Relaxed structures from a DFT study of CH3OH adsorbed on Mo(110) precovered with 10.7 F per nm²

They can include metastable forms and reference structures, such as a clean host or a free molecule. Learned potentials proposed many of the starting structures, and made any amorphous part.

A slab (CF12H4Mo64O), relaxed in rev-vdW-DF2 with the first 32 atoms held:
82
Lattice="10.9074 0 0 -3.6358 10.2836 0 0 0 25" pbc="T T F"
Mo 0 0 6
Mo 2.727 0 6
Mo 5.454 0 6
Mo 8.181 0 6
Mo -0.909 2.571 6
Mo 1.818 2.571 6
Mo 4.545 2.571 6
Mo 7.272 2.571 6
Mo -1.818 5.142 6
Mo 0.909 5.142 6
Mo 3.636 5.142 6
Mo 6.363 5.142 6
Mo -2.727 7.713 6
Mo 0 7.713 6
Mo 2.727 7.713 6
Mo 5.454 7.713 6
Mo 0.909 1.285 8.226
Mo 3.636 1.285 8.226
Mo 6.363 1.285 8.226
Mo 9.089 1.285 8.226
Mo 0 3.856 8.226
Mo 2.727 3.856 8.226
Mo 5.454 3.856 8.226
Mo 8.181 3.856 8.226
Mo -0.909 6.427 8.226
Mo 1.818 6.427 8.226
Mo 4.545 6.427 8.226
Mo 7.272 6.427 8.226
Mo -1.818 8.998 8.226
Mo 0.909 8.998 8.226
Mo 3.636 8.998 8.226
Mo 6.363 8.998 8.226
Mo -1.798 5.138 10.423
Mo 0.898 5.126 10.446
Mo 3.637 5.148 10.406
Mo -3.61 10.272 10.433
Mo 1.826 10.272 10.412
Mo 8.204 0.001 10.467
Mo -0.904 2.564 10.465
Mo 1.822 2.571 10.482
Mo 4.563 2.562 10.475
Mo 7.29 2.557 10.486
Mo 6.359 5.16 10.455
Mo -2.722 7.716 10.49
Mo -0.002 7.704 10.496
Mo 2.74 7.714 10.496
Mo 5.448 7.709 10.518
Mo -0.882 10.267 10.501
Mo 1.942 6.317 12.506
Mo 6.429 1.244 12.631
Mo 0.926 1.296 12.61
Mo 2.721 3.815 12.596
Mo 5.343 3.9 12.565
Mo 8.178 3.879 12.599
Mo 7.386 6.253 12.626
Mo 3.566 9.007 12.582
Mo 3.883 1.129 12.661
Mo 9.295 1.15 12.673
Mo 0.027 3.919 12.692
Mo -0.968 6.408 12.703
Mo -1.858 8.903 12.711
Mo 0.968 9.049 12.737
Mo 6.418 9.089 12.697
Mo 4.583 6.286 12.799
F 6.653 3.082 14.013
F 4.935 8.305 14.04
F 2.229 0.474 14.066
F 3.914 2.858 14.103
F 1.27 2.976 14.116
F 9.399 2.967 14.06
F -0.466 8.095 14.129
F 7.798 0.767 14.187
F -0.186 5.331 14.313
F 6.129 6.124 14.317
F 7.664 8.774 14.331
F 2.27 8.862 14.418
O 2.971 6.447 14.598
H 2.784 7.404 14.832
H 3.128 4.586 15.498
C 2.881 5.61 15.796
H 1.855 5.657 16.183
H 3.611 5.976 16.529

A slab (CF12H4Mo64O), relaxed in rev-vdW-DF2 with the first 32 atoms held:
82
Lattice="10.9074 0 0 -3.6358 10.2836 0 0 0 25" pbc="T T F"
Mo 0 0 6
Mo 2.727 0 6
Mo 5.454 0 6
Mo 8.181 0 6
Mo -0.909 2.571 6
Mo 1.818 2.571 6
Mo 4.545 2.571 6
Mo 7.272 2.571 6
Mo -1.818 5.142 6
Mo 0.909 5.142 6
Mo 3.636 5.142 6
Mo 6.363 5.142 6
Mo -2.727 7.713 6
Mo 0 7.713 6
Mo 2.727 7.713 6
Mo 5.454 7.713 6
Mo 0.909 1.285 8.226
Mo 3.636 1.285 8.226
Mo 6.363 1.285 8.226
Mo 9.089 1.285 8.226
Mo 0 3.856 8.226
Mo 2.727 3.856 8.226
Mo 5.454 3.856 8.226
Mo 8.181 3.856 8.226
Mo -0.909 6.427 8.226
Mo 1.818 6.427 8.226
Mo 4.545 6.427 8.226
Mo 7.272 6.427 8.226
Mo -1.818 8.998 8.226
Mo 0.909 8.998 8.226
Mo 3.636 8.998 8.226
Mo 6.363 8.998 8.226
Mo 3.651 5.134 10.411
Mo -0.899 10.271 10.416
Mo 1.85 10.275 10.445
Mo -0.901 2.575 10.481
Mo 1.822 2.562 10.482
Mo 4.557 2.574 10.492
Mo 7.255 2.584 10.469
Mo -1.791 5.13 10.451
Mo 0.93 5.131 10.462
Mo 6.381 5.158 10.452
Mo -2.714 7.723 10.463
Mo 0.008 7.712 10.521
Mo 2.745 7.703 10.485
Mo 5.441 7.732 10.463
Mo -3.632 10.28 10.494
Mo 4.572 10.279 10.465
Mo 7.258 6.472 12.519
Mo 1.131 1.18 12.648
Mo 3.665 1.174 12.566
Mo 9.068 1.347 12.563
Mo 5.406 3.876 12.598
Mo 1.958 6.22 12.611
Mo 4.593 6.334 12.63
Mo 0.916 8.962 12.608
Mo 6.439 1.104 12.712
Mo -0.003 3.834 12.693
Mo 2.754 3.843 12.693
Mo 8.238 3.851 12.659
Mo -0.939 6.31 12.666
Mo -1.869 9.002 12.671
Mo 3.613 9.097 12.711
Mo 6.351 8.848 12.764
F 10.399 0.591 14.003
F 6.722 3.056 14.042
F 2.171 8.028 14.048
F 1.282 2.938 14.129
F -0.523 8.13 14.051
F 9.492 3.116 14.189
F 0.404 5.602 14.162
F 8.355 5.635 14.155
F 4.96 1.024 14.255
F 7.777 8.557 14.32
F 4.926 8.925 14.328
F 4.046 3.647 14.353
O 4.507 6.161 14.854
H 4.17 5.239 14.98
H 5.92 7.41 15.7
H 6.328 5.658 15.784
C 5.526 6.405 15.869
H 5.048 6.35 16.855

A slab (CF12H4Mo64O), relaxed in rev-vdW-DF2 with the first 32 atoms held:
82
Lattice="10.9074 0 0 -3.6358 10.2836 0 0 0 25" pbc="T T F"
Mo 0 0 6
Mo 2.727 0 6
Mo 5.454 0 6
Mo 8.181 0 6
Mo -0.909 2.571 6
Mo 1.818 2.571 6
Mo 4.545 2.571 6
Mo 7.272 2.571 6
Mo -1.818 5.142 6
Mo 0.909 5.142 6
Mo 3.636 5.142 6
Mo 6.363 5.142 6
Mo -2.727 7.713 6
Mo 0 7.713 6
Mo 2.727 7.713 6
Mo 5.454 7.713 6
Mo 0.909 1.285 8.226
Mo 3.636 1.285 8.226
Mo 6.363 1.285 8.226
Mo 9.089 1.285 8.226
Mo 0 3.856 8.226
Mo 2.727 3.856 8.226
Mo 5.454 3.856 8.226
Mo 8.181 3.856 8.226
Mo -0.909 6.427 8.226
Mo 1.818 6.427 8.226
Mo 4.545 6.427 8.226
Mo 7.272 6.427 8.226
Mo -1.818 8.998 8.226
Mo 0.909 8.998 8.226
Mo 3.636 8.998 8.226
Mo 6.363 8.998 8.226
Mo 5.437 0.015 10.447
Mo -0.909 2.585 10.416
Mo 1.818 2.581 10.436
Mo 4.572 2.568 10.445
Mo -2.71 7.714 10.411
Mo 0.02 7.717 10.443
Mo 2.772 7.706 10.445
Mo 0.008 0.002 10.488
Mo 2.734 0.003 10.495
Mo 8.193 0.015 10.473
Mo 7.276 2.548 10.456
Mo -1.815 5.145 10.524
Mo 0.897 5.144 10.519
Mo 6.372 5.147 10.479
Mo 3.609 5.168 10.452
Mo 5.499 7.683 10.497
Mo 5.364 3.915 12.529
Mo 3.574 9.053 12.533
Mo 0.798 1.337 12.591
Mo 9.02 1.258 12.649
Mo 2.772 3.715 12.603
Mo 8.232 3.745 12.581
Mo -0.969 6.481 12.581
Mo -1.716 8.948 12.637
Mo 1.038 8.871 12.598
Mo 6.562 8.857 12.643
Mo 3.611 1.371 12.687
Mo 1.841 6.521 12.704
Mo 6.351 1.159 12.753
Mo 0 3.671 12.77
Mo 4.54 6.27 12.778
Mo 7.255 6.495 12.794
F 4.898 8.419 14.034
F 10.321 0.328 14.065
F 2.093 0.602 14.072
F 6.662 3.32 14.06
F 0.388 5.969 14.122
F -0.247 8.761 14.249
F 7.773 0.962 14.313
F 4.906 1.084 14.291
F 1.557 3.726 14.287
F 3.122 6.303 14.329
F 9.5 3.883 14.418
F 5.957 6.042 14.367
O 8.665 6.258 14.554
H 8.955 5.32 14.782
H -2.577 8.089 15.466
C -2.315 7.07 15.773
H -1.329 7.057 16.252
H 7.81 6.652 16.418

A slab (CF12H4Mo64O), relaxed in rev-vdW-DF2 with the first 32 atoms held:
82
Lattice="10.9074 0 0 -3.6358 10.2836 0 0 0 25" pbc="T T F"
Mo 0 0 6
Mo 2.727 0 6
Mo 5.454 0 6
Mo 8.181 0 6
Mo -0.909 2.571 6
Mo 1.818 2.571 6
Mo 4.545 2.571 6
Mo 7.272 2.571 6
Mo -1.818 5.142 6
Mo 0.909 5.142 6
Mo 3.636 5.142 6
Mo 6.363 5.142 6
Mo -2.727 7.713 6
Mo 0 7.713 6
Mo 2.727 7.713 6
Mo 5.454 7.713 6
Mo 0.909 1.285 8.226
Mo 3.636 1.285 8.226
Mo 6.363 1.285 8.226
Mo 9.089 1.285 8.226
Mo 0 3.856 8.226
Mo 2.727 3.856 8.226
Mo 5.454 3.856 8.226
Mo 8.181 3.856 8.226
Mo -0.909 6.427 8.226
Mo 1.818 6.427 8.226
Mo 4.545 6.427 8.226
Mo 7.272 6.427 8.226
Mo -1.818 8.998 8.226
Mo 0.909 8.998 8.226
Mo 3.636 8.998 8.226
Mo 6.363 8.998 8.226
Mo 5.476 0.003 10.412
Mo 8.199 0.004 10.437
Mo 9.979 2.585 10.44
Mo -1.789 5.136 10.448
Mo 3.638 5.155 10.413
Mo 6.362 5.152 10.436
Mo -3.592 10.274 10.444
Mo 1.829 2.586 10.465
Mo 4.553 2.571 10.485
Mo 7.277 2.572 10.5
Mo 0.913 5.121 10.459
Mo 0.012 7.72 10.486
Mo 2.728 7.713 10.531
Mo 5.44 7.717 10.524
Mo 8.154 7.736 10.453
Mo -0.871 10.253 10.489
Mo 0.849 1.345 12.526
Mo -1.001 6.486 12.538
Mo 3.825 1.155 12.637
Mo 6.464 1.239 12.65
Mo 9.211 1.163 12.585
Mo 2.643 3.846 12.64
Mo 5.349 3.912 12.587
Mo 1.894 6.301 12.603
Mo 7.326 6.291 12.602
Mo 3.589 9.043 12.599
Mo 8.156 3.956 12.696
Mo 6.372 9.097 12.715
Mo -0.015 3.705 12.755
Mo 4.568 6.254 12.767
Mo -1.821 8.839 12.776
Mo 0.894 9.111 12.782
F 2.165 0.733 14.032
F 3.944 2.912 14.064
F 6.634 3.185 14.077
F 0.329 6.011 14.086
F 7.937 1.078 14.233
F 4.932 8.63 14.174
F 1.402 3.614 14.338
F 9.464 3.709 14.302
F 6.106 6.363 14.295
F -0.389 8.639 14.345
F 7.673 8.892 14.325
F 2.303 8.884 14.371
O 3.18 6.502 14.599
H 2.971 7.45 14.832
H 3.512 4.682 15.542
C 3.262 5.706 15.831
H 2.282 5.734 16.323
H 4.052 6.134 16.459

A slab (CF12H4Mo64O), relaxed in rev-vdW-DF2 with the first 32 atoms held:
82
Lattice="10.9074 0 0 -3.6358 10.2836 0 0 0 25" pbc="T T F"
Mo 0 0 6
Mo 2.727 0 6
Mo 5.454 0 6
Mo 8.181 0 6
Mo -0.909 2.571 6
Mo 1.818 2.571 6
Mo 4.545 2.571 6
Mo 7.272 2.571 6
Mo -1.818 5.142 6
Mo 0.909 5.142 6
Mo 3.636 5.142 6
Mo 6.363 5.142 6
Mo -2.727 7.713 6
Mo 0 7.713 6
Mo 2.727 7.713 6
Mo 5.454 7.713 6
Mo 0.909 1.285 8.226
Mo 3.636 1.285 8.226
Mo 6.363 1.285 8.226
Mo 9.089 1.285 8.226
Mo 0 3.856 8.226
Mo 2.727 3.856 8.226
Mo 5.454 3.856 8.226
Mo 8.181 3.856 8.226
Mo -0.909 6.427 8.226
Mo 1.818 6.427 8.226
Mo 4.545 6.427 8.226
Mo 7.272 6.427 8.226
Mo -1.818 8.998 8.226
Mo 0.909 8.998 8.226
Mo 3.636 8.998 8.226
Mo 6.363 8.998 8.226
Mo -0.889 2.566 10.428
Mo 4.546 2.582 10.423
Mo 7.275 2.579 10.435
Mo -2.705 7.709 10.416
Mo 2.738 7.707 10.415
Mo 5.477 7.723 10.45
Mo 0.001 0.008 10.459
Mo 2.731 0.003 10.479
Mo 1.816 2.557 10.463
Mo 0.918 5.126 10.51
Mo 3.655 5.127 10.542
Mo 6.355 5.141 10.496
Mo -1.822 5.155 10.452
Mo 0.013 7.692 10.495
Mo 1.836 10.268 10.485
Mo 4.552 10.275 10.495
Mo 3.627 1.26 12.603
Mo 6.259 1.367 12.597
Mo 8.265 3.731 12.575
Mo -0.035 3.914 12.614
Mo 4.466 6.464 12.599
Mo 6.507 8.864 12.613
Mo -1.863 9.055 12.617
Mo 0.833 1.209 12.688
Mo 9.117 1.342 12.654
Mo 2.864 3.665 12.676
Mo -0.983 6.352 12.684
Mo 1.87 6.515 12.714
Mo 7.321 6.479 12.652
Mo 1.146 8.839 12.653
Mo 3.752 8.954 12.671
Mo 5.513 3.695 12.825
F 7.565 0.561 14.034
F 5.819 5.761 14.041
F -0.546 8.184 14.049
F 4.847 0.308 14.069
F 2.187 0.431 14.124
F 1.248 3.098 14.083
F 0.415 5.611 14.117
F 10.351 1.052 14.307
F 3.159 6.182 14.287
F 5.215 8.697 14.263
F 4.141 3.657 14.402
F 7.357 3.806 14.443
O 8.404 6.183 14.644
H 8.109 5.25 14.859
H -2.477 8.059 15.529
C 8.132 7.043 15.803
H 7.059 7.006 16.03
H -2.173 6.681 16.644

A slab (F12Mo64), relaxed in rev-vdW-DF2 with the first 32 atoms held:
76
Lattice="10.9074 0 0 -3.6358 10.2836 0 0 0 25" pbc="T T F"
Mo 0 0 6
Mo 2.727 0 6
Mo 5.454 0 6
Mo 8.181 0 6
Mo -0.909 2.571 6
Mo 1.818 2.571 6
Mo 4.545 2.571 6
Mo 7.272 2.571 6
Mo -1.818 5.142 6
Mo 0.909 5.142 6
Mo 3.636 5.142 6
Mo 6.363 5.142 6
Mo -2.727 7.713 6
Mo 0 7.713 6
Mo 2.727 7.713 6
Mo 5.454 7.713 6
Mo 0.909 1.285 8.226
Mo 3.636 1.285 8.226
Mo 6.363 1.285 8.226
Mo 9.089 1.285 8.226
Mo 0 3.856 8.226
Mo 2.727 3.856 8.226
Mo 5.454 3.856 8.226
Mo 8.181 3.856 8.226
Mo -0.909 6.427 8.226
Mo 1.818 6.427 8.226
Mo 4.545 6.427 8.226
Mo 7.272 6.427 8.226
Mo -1.818 8.998 8.226
Mo 0.909 8.998 8.226
Mo 3.636 8.998 8.226
Mo 6.363 8.998 8.226
Mo 4.508 2.583 10.45
Mo 9.961 2.582 10.45
Mo 3.673 5.131 10.45
Mo 8.144 7.724 10.45
Mo -3.599 10.272 10.45
Mo 1.855 10.272 10.45
Mo 1.812 2.598 10.477
Mo 7.265 2.597 10.476
Mo -1.781 5.13 10.451
Mo 0.916 5.115 10.476
Mo 6.369 5.115 10.476
Mo -0.006 7.74 10.476
Mo 2.691 7.724 10.451
Mo 5.448 7.739 10.476
Mo -0.902 10.257 10.476
Mo 4.551 10.257 10.476
Mo 7.339 6.352 12.55
Mo 3.704 1.211 12.551
Mo 9.157 1.21 12.55
Mo 0.843 1.363 12.552
Mo 6.297 1.362 12.552
Mo 1.884 6.354 12.552
Mo -0.975 6.505 12.551
Mo 4.48 6.502 12.551
Mo 0.034 3.708 12.777
Mo 5.486 3.71 12.777
Mo 2.694 4.007 12.778
Mo 8.147 4.004 12.775
Mo -1.784 8.851 12.776
Mo 3.669 8.851 12.776
Mo 0.876 9.147 12.776
Mo 6.329 9.147 12.776
F 2.273 1.282 14.109
F 7.728 1.296 14.109
F 0.456 6.424 14.11
F 5.91 6.437 14.109
F -1.363 3.861 14.313
F 4.09 3.859 14.315
F -3.181 9 14.313
F 2.273 9.002 14.314
F 1.363 3.851 14.378
F 6.816 3.864 14.376
F -0.454 8.994 14.376
F 4.997 9.005 14.376
